Relaxed point defects in MgZnAl2Ga2Te2Se6 (P1)

Each is one defect in a periodic cell, named by the atoms that it adds and removes. Nearby atoms may have rearranged, and its site needn't be the most stable one. Unless it was free, the lattice is the bulk crystal's, which may come from another functional.

One interstitial Se atom (Al8Ga8Mg4Se25Te8Zn4, charge -2), loosely relaxed in r2SCAN+rVV10:
57
Lattice="8.112 -8.0542 0.0035 8.285 8.0445 0.0019 0.0128 -7.8508 11.0825" pbc="T T T"
Mg 8.158 -8.032 0.128
Al 7.912 -4.096 0.057
Al 12.04 0.021 0.103
Zn 12.281 3.812 0.118
Al 8.135 4.121 0.124
Zn 12.114 -3.824 0.229
Se 2.299 0.018 1.305
Se 9.984 0.06 1.317
Se 6.008 -3.931 1.519
Se 6.149 4.144 1.511
Te 6.023 -0.156 1.643
Te 9.961 -4.134 1.67
Te 14.131 -0.093 1.698
Te 10.194 3.767 1.682
Ga 2.294 -1.932 2.706
Ga 9.895 -1.84 2.828
Ga 6.109 2.109 2.838
Ga 6.008 -5.869 2.946
Se 8.387 -9.867 3.936
Se 11.956 -1.929 4.034
Se 12.119 -5.858 4.069
Se 8.113 -5.842 4.148
Se 3.929 -5.754 4.182
Se 4.232 -1.991 4.17
Se 8.15 2.052 4.195
Se 7.957 -1.809 4.305
Al 8.141 -7.907 5.347
Al 12.101 -3.874 5.429
Zn 16.301 -3.808 5.439
Mg 3.974 -7.86 5.566
Mg 12.254 -7.915 5.59
Al 3.913 -3.849 5.623
Zn 8.122 -3.86 5.675
Al 8.057 0.155 5.689
Se 6.165 -8.861 5.946
Se 1.898 -3.714 6.931
Te 14.172 -4.166 7.004
Se 10.236 -3.745 6.951
Te 9.993 -7.968 7.195
Te 5.988 -4.118 7.218
Se 6.163 0.169 7.163
Te 10.134 0.122 7.281
Ga 10.28 -5.67 8.41
Ga 5.912 -9.952 8.475
Ga 1.798 -5.591 8.476
Ga 6.087 -1.852 8.511
Se 5.747 -7.612 8.886
Se 8.119 -10.207 9.596
Se 7.82 -13.843 9.711
Se 12.328 -5.967 9.69
Se 8.274 -5.533 9.693
Se 8.178 -1.86 9.729
Se 3.818 -10.187 9.786
Se 12.123 -9.782 9.778
Se 3.692 -5.544 9.9
Mg 7.853 -7.884 10.65
Al 4.222 -7.925 10.749

One interstitial Se atom (Al8Ga8Mg4Se25Te8Zn4, charge -1, atomic moments summing to 0.6 μB), loosely relaxed in r2SCAN+rVV10:
57
Lattice="8.112 -8.0542 0.0035 8.285 8.0445 0.0019 0.0128 -7.8508 11.0825" pbc="T T T"
Mg 8.136 -8.048 0.073
Al 7.944 -4.132 0.065
Al 12.068 0.02 0.075
Al 8.109 4.104 0.098
Zn 12.139 -3.835 0.22
Zn 12.254 3.808 0.21
Se 2.224 0.043 1.344
Se 10.045 0.071 1.351
Se 6.038 -3.928 1.518
Te 5.997 -0.116 1.536
Se 6.146 4.152 1.51
Te 9.998 -4.139 1.664
Te 14.144 -0.087 1.675
Te 10.125 3.79 1.716
Ga 2.178 -1.909 2.74
Ga 9.948 -1.85 2.829
Ga 6.096 2.118 2.832
Ga 6.032 -5.871 2.927
Se 8.254 -9.851 4.011
Se 12.045 -1.985 4.01
Se 12.123 -5.872 4.087
Se 8.153 -5.83 4.106
Se 3.931 -5.747 4.117
Se 4.167 -1.981 4.135
Se 8.127 2.064 4.205
Se 7.979 -1.798 4.26
Al 8.2 -7.846 5.358
Mg 12.211 0.153 5.422
Al 12.087 -3.895 5.452
Zn 16.314 -3.829 5.493
Mg 12.278 -7.934 5.593
Al 3.908 -3.858 5.579
Zn 8.122 -3.859 5.634
Al 8.064 0.149 5.676
Se 6.18 -8.605 6.186
Se 1.927 -3.727 6.94
Se 10.216 -3.742 6.949
Te 14.166 -4.1 7.026
Te 10.023 -7.97 7.208
Te 5.984 -4.106 7.166
Te 10.165 0.088 7.238
Se 6.181 0.165 7.159
Ga 10.27 -5.663 8.415
Ga 1.837 -5.634 8.44
Ga 6.093 -1.859 8.493
Ga 5.875 -10.062 8.681
Se 5.734 -7.666 8.769
Se 8.129 -10.213 9.627
Se 7.856 -13.848 9.672
Se 12.317 -5.922 9.711
Se 8.242 -5.567 9.679
Se 8.191 -1.887 9.694
Se 12.125 -9.796 9.761
Se 3.747 -10.185 9.859
Se 3.737 -5.58 9.883
Mg 7.999 -7.897 10.71
Al 4.103 -7.912 10.764

One interstitial Te atom (Al8Ga8Mg4Se24Te9Zn4, charge -2), loosely relaxed in r2SCAN+rVV10:
57
Lattice="8.112 -8.0542 0.0035 8.285 8.0445 0.0019 0.0128 -7.8508 11.0825" pbc="T T T"
Mg 8.15 -8.044 0.111
Al 7.91 -4.084 0.097
Al 12.101 0.029 0.122
Al 8.12 4.077 0.131
Zn 12.126 -3.762 0.243
Zn 12.304 3.738 0.196
Se 2.298 0.024 1.275
Se 10.094 0.083 1.431
Te 6.005 -0.101 1.522
Se 6.143 4.164 1.533
Se 6.017 -3.967 1.573
Te 9.981 -4.102 1.677
Te 14.163 -0.123 1.724
Te 10.184 3.719 1.698
Ga 2.402 -1.962 2.628
Ga 6.069 2.115 2.829
Ga 9.902 -1.851 2.907
Ga 6.024 -5.913 3.004
Se 8.519 -9.844 3.849
Se 12.087 -5.875 4.076
Se 8.158 -5.793 4.14
Se 4.302 -2.008 4.139
Se 11.921 -1.901 4.143
Se 3.945 -5.813 4.247
Se 8.102 2.068 4.184
Se 7.923 -1.792 4.303
Al 8.232 -7.887 5.267
Al 12.07 -3.892 5.443
Zn 16.321 -3.734 5.371
Se 6.249 -8.887 5.591
Mg 12.228 -7.95 5.58
Al 3.912 -3.851 5.599
Zn 8.121 -3.836 5.684
Al 7.997 0.184 5.682
Mg 4.055 -7.833 5.812
Se 1.892 -3.697 6.907
Te 14.195 -4.155 6.955
Se 10.223 -3.757 6.989
Te 9.984 -7.993 7.202
Te 5.982 -4.042 7.21
Se 6.117 0.206 7.164
Te 10.037 0.137 7.288
Te 5.503 -7.618 8.435
Ga 10.243 -5.701 8.423
Ga 5.806 -10.116 8.54
Ga 1.793 -5.569 8.469
Ga 6.083 -1.804 8.516
Se 8.038 -10.168 9.646
Se 7.827 -13.815 9.731
Se 12.31 -5.969 9.693
Se 8.213 -5.613 9.71
Se 8.176 -1.895 9.737
Se 12.113 -9.749 9.781
Se 3.785 -10.251 9.906
Se 3.694 -5.469 9.902
Al 4.137 -7.908 10.698
Mg 8.11 -7.912 10.841

One interstitial Te atom (Al8Ga8Mg4Se24Te9Zn4, charge -1, atomic moments summing to 0.6 μB), relaxed in r2SCAN+rVV10:
57
Lattice="8.112 -8.0542 0.0035 8.285 8.0445 0.0019 0.0128 -7.8508 11.0825" pbc="T T T"
Mg 8.143 -8.046 0.08
Al 7.917 -4.064 0.054
Al 12.119 0.026 0.111
Al 8.103 4.066 0.104
Zn 12.165 -3.793 0.215
Zn 12.274 3.786 0.198
Se 2.223 0.036 1.371
Se 6.023 -3.927 1.531
Te 5.994 -0.092 1.505
Se 10.152 0.088 1.484
Se 6.145 4.174 1.522
Te 9.998 -4.105 1.622
Te 14.181 -0.114 1.713
Te 10.15 3.728 1.697
Ga 2.284 -1.974 2.685
Ga 6.057 2.132 2.828
Ga 6.036 -5.878 2.944
Ga 9.972 -1.876 2.908
Se 8.385 -9.877 3.935
Se 12.083 -5.877 4.078
Se 8.171 -5.786 4.097
Se 4.235 -2.014 4.124
Se 12.025 -1.966 4.119
Se 3.967 -5.808 4.201
Se 8.086 2.077 4.19
Se 7.953 -1.804 4.252
Al 8.305 -7.847 5.26
Zn 8.034 -11.845 5.471
Al 12.077 -3.924 5.479
Mg 12.253 -7.954 5.571
Al 3.917 -3.867 5.589
Mg 4.001 -7.889 5.659
Zn 8.134 -3.837 5.651
Al 7.988 0.165 5.653
Se 6.328 -8.789 5.916
Se 1.925 -3.723 6.942
Te 14.169 -4.141 7.025
Se 10.212 -3.766 6.994
Te 10.021 -8 7.199
Te 5.998 -4.024 7.182
Te 10.04 0.083 7.228
Se 6.129 0.222 7.155
Te 5.459 -7.525 8.286
Ga 10.233 -5.709 8.427
Ga 1.821 -5.643 8.424
Ga 6.091 -1.791 8.492
Ga 5.768 -10.071 8.603
Se 8.008 -10.106 9.632
Se 7.868 -13.811 9.701
Se 12.301 -5.94 9.708
Se 8.197 -5.649 9.71
Se 8.18 -1.904 9.716
Se 12.124 -9.761 9.771
Se 3.722 -10.179 9.904
Se 3.734 -5.572 9.896
Al 4.048 -7.915 10.807
Mg 8.185 -7.903 10.925

One interstitial Mg atom (Al8Ga8Mg5Se24Te8Zn4, charge +2), loosely relaxed in r2SCAN+rVV10:
57
Lattice="8.112 -8.0542 0.0035 8.285 8.0445 0.0019 0.0128 -7.8508 11.0825" pbc="T T T"
Al 3.952 0.017 0.011
Zn 12.29 4.022 0.011
Se 6.103 3.955 1.335
Se 6.026 -3.87 1.433
Te 14.242 0.119 1.384
Se 2.049 0.138 1.486
Se 10.239 0.132 1.501
Te 10.125 3.889 1.533
Te 10.022 -4.16 1.564
Te 6.001 -0.153 1.603
Ga 2.02 -1.896 2.759
Ga 10.032 -1.891 2.78
Ga 6.01 -5.771 2.909
Mg 14.27 -2.104 2.9
Ga 6.11 2.048 2.923
Se 4.043 -2.027 4.047
Se 8.085 -5.971 4.14
Se 3.901 -5.843 4.059
Se 12.111 -5.84 4.077
Se 12.079 -1.98 4.2
Se 8.06 -1.87 4.178
Se 8.197 2.044 4.15
Se 8.125 -9.931 4.265
Al 3.894 -3.917 5.494
Mg 4.139 0.081 5.498
Al 7.973 -7.864 5.625
Mg 4.035 -7.847 5.611
Al 12.088 -3.988 5.577
Zn 8.149 -3.916 5.574
Al 8.064 0.095 5.598
Zn 8.25 4.011 5.633
Se 2 -3.789 6.969
Se 10.173 -3.792 6.984
Te 10.05 -8.044 7.146
Se 6.092 -7.838 7.082
Te 5.983 -4.059 7.056
Te 14.191 -4.049 7.091
Se 6.162 0.211 7.056
Te 10.113 0.007 7.192
Ga 6.009 -9.86 8.42
Ga 10.136 -5.769 8.372
Ga 1.973 -5.744 8.387
Ga 6.064 -1.822 8.354
Se 7.994 -13.752 9.598
Se 8.109 -9.983 9.605
Se 8.05 -5.756 9.597
Se 8.153 -1.958 9.579
Se 3.946 -9.82 9.703
Se 12.127 -9.839 9.689
Se 4.043 -5.869 9.672
Se 12.2 -5.865 9.657
Mg 0.161 -7.855 10.888
Zn 12.087 -11.882 11.045
Mg 8.208 -7.859 11.027
Al 12.055 -7.841 11.021
Al 8.111 -3.844 10.995
Al 7.949 -11.863 11.057

One interstitial Mg atom (Al8Ga8Mg5Se24Te8Zn4, charge +1, atomic moments summing to 0.6 μB), loosely relaxed in r2SCAN+rVV10:
57
Lattice="8.112 -8.0542 0.0035 8.285 8.0445 0.0019 0.0128 -7.8508 11.0825" pbc="T T T"
Al 3.93 0.064 0.006
Zn 12.261 3.99 0.016
Se 6.097 3.948 1.322
Se 6.025 -3.889 1.418
Te 14.226 0.121 1.389
Se 2.051 0.269 1.482
Se 10.213 0.279 1.477
Te 10 -4.309 1.566
Te 5.998 -0.141 1.58
Te 10.125 3.759 1.552
Ga 2.068 -1.899 2.661
Ga 10.021 -1.894 2.668
Ga 6.015 -5.773 2.918
Mg 14.274 -2.116 2.914
Ga 6.114 2.052 2.92
Se 3.925 -5.843 4.101
Se 12.137 -5.839 4.114
Se 4.081 -2.032 4.064
Se 8.072 -5.977 4.176
Se 12.095 -1.992 4.199
Se 8.032 -1.875 4.171
Se 8.182 2.038 4.179
Se 8.128 -9.93 4.259
Al 3.915 -3.893 5.508
Mg 4.154 0.059 5.508
Mg 4.046 -7.887 5.609
Al 7.965 -7.9 5.629
Al 12.114 -3.958 5.586
Zn 16.37 -4.014 5.634
Zn 8.142 -3.889 5.576
Al 8.054 0.057 5.593
Se 2.007 -3.781 6.972
Se 10.178 -3.784 6.977
Te 10.053 -8.059 7.149
Se 6.092 -7.845 7.102
Te 5.991 -4.04 7.087
Te 14.21 -4.046 7.11
Se 6.169 0.211 7.076
Te 10.112 -0.014 7.188
Ga 1.968 -5.753 8.362
Ga 10.136 -5.766 8.351
Ga 6.062 -1.809 8.399
Ga 5.997 -9.863 8.451
Se 7.968 -13.76 9.54
Se 8.031 -5.739 9.545
Se 8.103 -9.987 9.639
Se 4.059 -5.867 9.615
Se 12.221 -5.857 9.603
Se 8.158 -1.946 9.63
Se 3.933 -9.815 9.74
Se 12.119 -9.825 9.73
Mg 0.166 -7.81 10.91
Zn 12.04 -11.914 11.041
Mg 8.214 -7.819 11.008
Al 12.024 -7.788 11.023
Al 8.136 -3.873 11.007
Al 7.964 -11.91 11.054

One interstitial Zn atom (Al8Ga8Mg4Se24Te8Zn5, charge +2), loosely relaxed in r2SCAN+rVV10:
57
Lattice="8.112 -8.0542 0.0035 8.285 8.0445 0.0019 0.0128 -7.8508 11.0825" pbc="T T T"
Al 7.976 -4.007 0.017
Zn 4.013 -4.008 0.076
Zn 12.224 -3.892 0.14
Mg 8.242 -0.084 0.092
Al 3.971 -0.022 0.13
Al 12.154 0.048 0.066
Al 8.023 4.104 0.069
Se 6.057 -3.87 1.461
Se 2.057 0.153 1.543
Se 6.135 4.193 1.515
Te 10.062 -4.115 1.585
Te 14.231 -0.078 1.623
Se 10.287 0.15 1.566
Te 10.136 3.931 1.578
Te 6.024 -0.058 1.689
Ga 6.037 -5.847 2.846
Ga 1.93 -1.867 2.872
Ga 10.202 -1.873 2.887
Ga 6.117 2.221 2.934
Se 3.946 -5.824 4.085
Se 12.132 -5.81 4.139
Se 4.025 -2.007 4.075
Se 12.289 -2.021 4.101
Se 7.993 -9.878 4.194
Se 8.11 -5.938 4.151
Se 8.141 -1.824 4.181
Se 8.198 2.12 4.198
Al 8.08 -7.89 5.544
Al 3.827 -3.91 5.471
Zn 8.317 -3.89 5.499
Mg 4.17 0.109 5.519
Mg 12.29 0.11 5.478
Zn 8.078 -11.924 5.6
Al 12.14 -3.896 5.564
Al 8.102 0.148 5.6
Te 6.048 -3.825 6.935
Se 6.103 -7.922 7.021
Se 2.014 -3.751 7.015
Se 10.219 -3.753 7.028
Te 14.228 -4.034 7.129
Se 6.2 0.255 7.071
Te 10.07 -8.044 7.189
Te 10.165 0.003 7.196
Zn 6.056 -5.92 8.44
Ga 10.236 -5.758 8.356
Ga 1.939 -5.746 8.353
Ga 6.013 -9.914 8.521
Ga 6.103 -1.684 8.491
Se 8.134 -9.964 9.644
Se 8.207 -1.935 9.625
Se 8.034 -13.773 9.665
Se 12.145 -9.785 9.731
Se 12.234 -5.845 9.723
Se 3.946 -9.793 9.758
Se 4.004 -5.823 9.809
Se 8.145 -5.755 9.751
Mg 0.058 -7.846 11.062

One interstitial Zn atom (Al8Ga8Mg4Se24Te8Zn5, charge +1, atomic moments summing to 0.6 μB), relaxed in r2SCAN+rVV10:
57
Lattice="8.112 -8.0542 0.0035 8.285 8.0445 0.0019 0.0128 -7.8508 11.0825" pbc="T T T"
Al 7.968 -4.042 0.002
Zn 4.036 -4.029 0.09
Mg 8.246 -0.057 0.075
Al 12.189 0.06 0.083
Al 8.02 4.072 0.065
Zn 12.253 -3.93 0.157
Al 4.016 -0.016 0.157
Se 6.075 -3.87 1.484
Se 2.07 0.143 1.536
Se 6.155 4.193 1.544
Te 10.062 -4.117 1.577
Se 10.295 0.138 1.557
Te 10.137 3.928 1.577
Te 6.061 -0.073 1.728
Te 14.255 -0.068 1.651
Ga 6.043 -5.841 2.882
Ga 1.925 -1.869 2.867
Ga 10.178 -1.878 2.881
Ga 6.126 2.213 2.955
Se 4.044 -2.003 4.033
Se 7.954 -9.867 4.138
Se 3.945 -5.817 4.121
Se 12.294 -2.005 4.05
Se 8.087 -1.831 4.128
Se 8.116 -5.937 4.189
Se 12.131 -5.804 4.157
Se 8.201 2.116 4.226
Al 3.788 -3.867 5.473
Zn 8.312 -3.856 5.499
Al 12.105 -3.849 5.544
Mg 4.136 0.09 5.518
Mg 12.251 0.092 5.492
Zn 8.069 -11.885 5.579
Al 8.085 -7.918 5.552
Al 8.108 0.111 5.594
Te 6.024 -3.826 6.937
Se 6.091 -7.924 7.017
Se 1.97 -3.617 6.98
Se 10.206 -3.643 7.004
Te 14.201 -4.009 7.103
Se 6.19 0.223 7.051
Te 10.055 -8.143 7.194
Te 10.132 -0.098 7.2
Ga 10.302 -5.755 8.278
Ga 1.96 -5.727 8.27
Ga 6.003 -9.908 8.52
Zn 6.055 -5.921 8.472
Ga 6.104 -1.696 8.499
Se 8.01 -13.773 9.635
Se 8.114 -9.967 9.665
Se 8.151 -5.753 9.732
Se 8.196 -1.934 9.656
Se 3.957 -9.795 9.791
Se 12.165 -9.796 9.775
Se 12.293 -5.856 9.757
Se 4.037 -5.85 9.852
Mg 0.063 -7.812 11.051

One interstitial Ga atom (Al8Ga9Mg4Se24Te8Zn4, charge +3), loosely relaxed in r2SCAN+rVV10:
57
Lattice="8.112 -8.0542 0.0035 8.285 8.0445 0.0019 0.0128 -7.8508 11.0825" pbc="T T T"
Al 7.98 -4.015 0.015
Zn 4.002 -4.008 0.085
Mg 8.236 -0.121 0.109
Al 12.145 0.055 0.073
Al 8.008 4.123 0.091
Zn 12.238 -3.832 0.176
Al 3.992 -0.052 0.153
Se 6.056 -3.861 1.45
Se 2.071 0.158 1.546
Se 6.137 4.201 1.544
Te 10.072 -4.126 1.583
Te 14.229 -0.075 1.616
Se 10.279 0.152 1.573
Te 10.123 3.917 1.583
Te 6.035 -0.069 1.71
Ga 6.033 -5.839 2.829
Ga 1.927 -1.87 2.868
Ga 10.201 -1.878 2.888
Ga 6.115 2.215 2.948
Se 8.11 -5.931 4.137
Se 3.944 -5.833 4.074
Se 12.126 -5.81 4.142
Se 4.031 -2.018 4.068
Se 12.295 -2.021 4.094
Se 7.986 -9.875 4.196
Se 8.133 -1.833 4.182
Se 8.2 2.115 4.201
Al 3.792 -3.924 5.446
Al 8.11 -7.877 5.521
Zn 8.359 -3.899 5.476
Mg 4.17 0.101 5.509
Mg 12.266 0.108 5.462
Zn 8.075 -11.928 5.595
Al 12.143 -3.892 5.558
Al 8.106 0.143 5.601
Te 6.051 -3.813 6.928
Se 6.105 -7.902 7.037
Se 2.013 -3.735 7.014
Se 10.223 -3.74 7.032
Te 14.228 -4.019 7.128
Se 6.197 0.242 7.067
Te 10.07 -8.054 7.188
Te 10.169 -0.008 7.204
Ga 10.265 -5.761 8.313
Ga 1.916 -5.743 8.312
Ga 6.047 -5.894 8.423
Ga 6.108 -1.649 8.535
Ga 6.004 -9.937 8.559
Se 8.14 -9.974 9.636
Se 8.217 -1.943 9.625
Se 8.047 -13.782 9.664
Se 12.134 -9.777 9.729
Se 8.111 -5.762 9.739
Se 12.22 -5.839 9.726
Se 3.93 -9.796 9.761
Se 4.029 -5.818 9.805
Mg 0.068 -7.85 11.071

One interstitial Ga atom (Al8Ga9Mg4Se24Te8Zn4, charge +1), relaxed in r2SCAN+rVV10:
57
Lattice="8.112 -8.0542 0.0035 8.285 8.0445 0.0019 0.0128 -7.8508 11.0825" pbc="T T T"
Zn 4.034 -4.032 0.045
Mg 8.263 -0.085 0.049
Mg 0.04 0.004 0.019
Zn 12.205 -3.901 0.13
Al 3.954 -0.031 0.084
Al 12.168 0.017 0.078
Al 8.092 4.13 0.068
Se 6.06 -3.882 1.455
Se 6.15 4.143 1.471
Te 10.028 -4.151 1.551
Se 2.081 0.075 1.559
Se 10.278 0.089 1.569
Te 10.186 3.894 1.586
Te 6.022 -0.109 1.675
Te 14.228 -0.091 1.662
Ga 6.042 -5.848 2.868
Ga 2.034 -1.934 2.9
Ga 10.122 -1.942 2.887
Ga 6.115 2.174 2.892
Se 12.232 -2.074 4.046
Se 12.119 -5.859 4.084
Se 3.948 -5.788 4.086
Se 4.109 -2.044 4.139
Se 8.068 -9.928 4.152
Se 8.119 -5.934 4.153
Se 8.079 -1.89 4.209
Se 8.187 2.066 4.166
Mg 12.222 0.086 5.371
Al 8.083 -7.928 5.49
Al 12.114 -3.943 5.507
Mg 4.168 0.091 5.522
Al 3.938 -3.933 5.581
Zn 8.175 -3.929 5.621
Zn 16.375 -3.923 5.561
Al 8.068 0.101 5.584
Se 6.058 -8.074 6.798
Se 1.992 -3.78 6.992
Se 10.236 -3.778 6.996
Te 14.211 -4.134 7.054
Se 6.191 0.17 7.074
Te 10.058 -8.045 7.176
Te 6.034 -4.093 7.166
Te 10.143 -0.001 7.155
Ga 1.844 -5.758 8.346
Ga 5.996 -9.991 8.402
Ga 10.33 -5.757 8.353
Ga 6.11 -1.82 8.442
Ga 6.108 -7.098 9.284
Se 7.927 -13.815 9.649
Se 8.107 -10.005 9.595
Se 8.212 -1.901 9.638
Se 3.94 -9.833 9.707
Se 12.158 -9.798 9.739
Se 12.331 -5.888 9.721
Se 3.818 -5.799 9.822
Se 8.348 -5.683 9.782
Al 7.959 -11.888 11.059

One interstitial Ga atom (Al8Ga9Mg4Se24Te8Zn4, charge +2, atomic moments summing to 0.7 μB), loosely relaxed in r2SCAN+rVV10:
57
Lattice="8.112 -8.0542 0.0035 8.285 8.0445 0.0019 0.0128 -7.8508 11.0825" pbc="T T T"
Al 7.952 -4.057 0.008
Mg 8.258 -0.127 0.038
Mg 0.034 -0.024 0.021
Al 3.931 -0.074 0.106
Al 12.159 0.009 0.091
Zn 12.31 3.993 0.079
Al 8.083 4.094 0.107
Zn 12.205 -3.904 0.166
Se 6.056 -3.897 1.476
Se 6.144 4.127 1.496
Te 10.036 -4.174 1.585
Te 6.024 -0.113 1.616
Se 2.062 0.082 1.569
Se 10.266 0.089 1.566
Te 10.176 3.866 1.614
Te 14.223 -0.121 1.663
Ga 6.038 -5.874 2.862
Ga 1.994 -1.938 2.895
Ga 10.145 -1.935 2.883
Ga 6.118 2.143 2.901
Se 3.947 -5.856 4.098
Se 12.131 -5.89 4.104
Se 4.082 -2.067 4.119
Se 12.253 -2.086 4.056
Se 8.04 -9.943 4.176
Se 8.115 -5.978 4.159
Se 8.094 -1.898 4.195
Se 8.189 2.041 4.18
Mg 12.242 0.042 5.425
Al 8.105 -7.953 5.519
Al 3.84 -3.967 5.519
Zn 8.316 -3.953 5.539
Al 12.137 -3.961 5.511
Mg 4.173 0.057 5.537
Zn 16.366 -3.946 5.57
Al 8.083 0.078 5.597
Se 6.084 -8.069 6.901
Te 6.053 -3.95 7.025
Se 1.984 -3.791 7.014
Se 10.258 -3.786 7.014
Te 14.218 -4.111 7.079
Se 6.2 0.17 7.09
Te 10.075 -8.076 7.203
Te 10.147 -0.035 7.187
Ga 1.813 -5.784 8.342
Ga 10.353 -5.779 8.348
Ga 5.995 -9.998 8.481
Ga 6.115 -1.753 8.533
Ga 6.057 -6.14 8.62
Se 8.112 -10.027 9.615
Se 7.919 -13.83 9.668
Se 3.934 -9.853 9.733
Se 12.143 -9.82 9.75
Se 12.334 -5.898 9.734
Se 8.229 -1.955 9.651
Se 8.347 -5.74 9.803
Se 3.796 -5.842 9.855

One interstitial Al atom (Al9Ga8Mg4Se24Te8Zn4, charge +3), loosely relaxed in r2SCAN+rVV10:
57
Lattice="8.112 -8.0542 0.0035 8.285 8.0445 0.0019 0.0128 -7.8508 11.0825" pbc="T T T"
Zn 4.027 -4.004 0.018
Al 12.182 0.012 0.016
Te 10.129 -3.957 1.35
Se 6.086 -3.866 1.428
Se 6.185 4.178 1.443
Se 2.07 0.035 1.462
Se 10.275 0.11 1.483
Te 6.036 -0.136 1.606
Te 14.244 -0.14 1.621
Te 10.184 3.901 1.556
Ga 5.993 -5.873 2.724
Ga 6.234 2.159 2.726
Al 10.132 -6.045 2.86
Ga 10.184 -1.786 2.944
Ga 1.973 -2.013 2.982
Se 12.293 -2.07 4.043
Se 4.018 -5.854 4.079
Se 4.109 -2.043 4.055
Se 8.099 -1.853 4.139
Se 8.185 2.086 4.14
Se 8.005 -9.924 4.179
Se 8.12 -5.954 4.214
Se 12.176 -5.89 4.154
Mg 4.144 -7.976 5.49
Al 3.961 -3.938 5.513
Zn 8.1 -11.985 5.585
Al 12.097 -3.852 5.593
Mg 4.214 -0.039 5.61
Al 8.126 0.127 5.565
Al 8.075 -8.036 5.661
Zn 8.217 -3.762 5.665
Se 2.039 -3.784 6.95
Se 10.223 -3.776 7.043
Se 6.156 -7.823 7.054
Te 6.051 -4.054 7.079
Te 14.216 -4.065 7.078
Te 10.206 -0.006 7.113
Se 6.261 0.226 7.065
Te 10.12 -8.054 7.209
Ga 2.013 -5.767 8.32
Ga 6.017 -9.855 8.371
Ga 10.208 -5.767 8.442
Ga 6.184 -1.804 8.377
Se 8.035 -13.813 9.572
Se 8.12 -10.001 9.57
Se 4.089 -5.862 9.627
Se 8.111 -5.735 9.638
Se 8.275 -1.946 9.592
Se 3.962 -9.804 9.695
Se 12.231 -9.812 9.676
Se 12.29 -5.863 9.702
Al 7.888 -11.906 10.95
Mg 8.261 -7.88 11.006
Al 4.089 -7.803 11.017
Zn 4.337 -3.825 10.96
Mg 8.242 0.184 10.958
Al 8.122 -3.818 11.056

One interstitial Al atom (Al9Ga8Mg4Se24Te8Zn4, charge +2, atomic moments summing to 0.6 μB), loosely relaxed in r2SCAN+rVV10:
57
Lattice="8.112 -8.0542 0.0035 8.285 8.0445 0.0019 0.0128 -7.8508 11.0825" pbc="T T T"
Al 12.182 -0.027 0.01
Te 10.099 -3.968 1.361
Se 6.037 -3.749 1.399
Se 6.184 4.295 1.42
Se 2.059 0.032 1.463
Se 10.259 0.085 1.462
Te 10.165 3.929 1.52
Te 6.033 -0.225 1.609
Te 14.211 -0.221 1.623
Ga 5.985 -5.852 2.661
Ga 6.319 2.17 2.662
Al 10.13 -6.057 2.897
Ga 10.181 -1.799 2.944
Ga 1.967 -2.009 2.981
Se 3.964 -5.852 4.05
Se 12.179 -5.886 4.13
Se 12.279 -2.071 4.067
Se 4.092 -2.049 4.078
Se 8.022 -9.934 4.215
Se 8.144 -5.98 4.248
Se 8.121 -1.866 4.181
Se 8.271 2.066 4.181
Mg 4.149 -7.945 5.471
Al 3.951 -3.972 5.505
Zn 0.02 -3.967 5.602
Al 12.093 -3.886 5.584
Mg 4.22 -0.007 5.586
Al 8.164 0.133 5.588
Al 8.117 -8.028 5.677
Zn 8.24 -3.809 5.679
Se 6.168 -7.831 7.04
Se 2.058 -3.784 6.983
Te 6.049 -4.063 7.073
Te 14.218 -4.073 7.073
Se 10.241 -3.78 7.065
Te 10.238 0.005 7.141
Se 6.267 0.222 7.055
Te 10.157 -8.055 7.24
Ga 6.003 -9.858 8.359
Ga 2.024 -5.764 8.361
Ga 6.16 -1.808 8.363
Ga 10.217 -5.768 8.467
Se 8.128 -10 9.524
Se 8.276 -1.923 9.536
Se 8.037 -13.805 9.608
Se 3.925 -9.789 9.645
Se 12.183 -9.821 9.627
Se 4.099 -5.858 9.672
Se 12.295 -5.873 9.727
Se 8.11 -5.726 9.656
Al 7.846 -11.864 10.953
Mg 8.227 -7.898 10.999
Al 4.101 -7.827 11.032
Zn 4.331 -3.794 10.98
Al 8.09 -3.764 11.031
Mg 8.207 0.168 10.974
Zn 4.032 -11.819 11.07

Se in place of one Mg atom (Al8Ga8Mg3Se25Te8Zn4, charge +2), relaxed in r2SCAN+rVV10:
56
Lattice="8.112 -8.0542 0.0035 8.285 8.0445 0.0019 0.0128 -7.8508 11.0825" pbc="T T T"
Al 7.958 -3.952 0.034
Zn 12.218 -4.042 0.041
Mg 8.267 0.004 0.004
Al 8.023 3.963 0.031
Zn 4.016 -4.019 0.056
Se 6.046 -3.917 1.478
Se 10.364 0.098 1.533
Se 6.119 4.133 1.459
Te 10.068 -4.151 1.552
Te 14.331 -0.154 1.599
Te 5.987 -0.093 1.614
Se 2.086 0.142 1.636
Te 10.137 3.909 1.555
Ga 6.115 -5.821 2.943
Ga 10.182 -1.92 2.881
Ga 6.117 2.172 2.884
Ga 1.914 -1.975 2.958
Se 3.986 -5.902 4.074
Se 12.133 -5.843 4.094
Se 4.048 -2.051 4.071
Se 12.297 -2.012 4.074
Se 7.973 -9.92 4.22
Se 8.166 -5.991 4.193
Se 8.117 -1.875 4.157
Se 8.191 2.069 4.155
Al 3.944 -3.962 5.509
Al 12.157 -3.935 5.528
Mg 4.147 0.082 5.501
Mg 4.062 -7.977 5.581
Al 8.007 -7.943 5.635
Zn 8.23 -3.903 5.578
Zn 16.383 -3.949 5.585
Al 8.082 0.101 5.56
Se 2.027 -3.804 6.964
Se 10.254 -3.784 6.997
Se 6.182 0.22 7.035
Se 6.108 -7.825 7.097
Te 6.054 -4.058 7.071
Te 14.258 -4.041 7.132
Te 10.084 -8.062 7.184
Te 10.108 -0.02 7.19
Ga 6.025 -1.8 8.327
Ga 6.03 -9.831 8.435
Ga 1.94 -5.771 8.36
Ga 10.206 -5.772 8.387
Se 7.851 -13.68 9.561
Se 8.13 -9.96 9.633
Se 8.118 -5.747 9.629
Se 8.131 -2.019 9.581
Se 12.141 -9.856 9.695
Se 3.951 -9.832 9.722
Se 3.981 -5.865 9.686
Se 12.28 -5.861 9.697
Al 12.154 -7.861 11.017
Se 0.103 -7.829 11.078
Al 3.976 -7.833 11.068
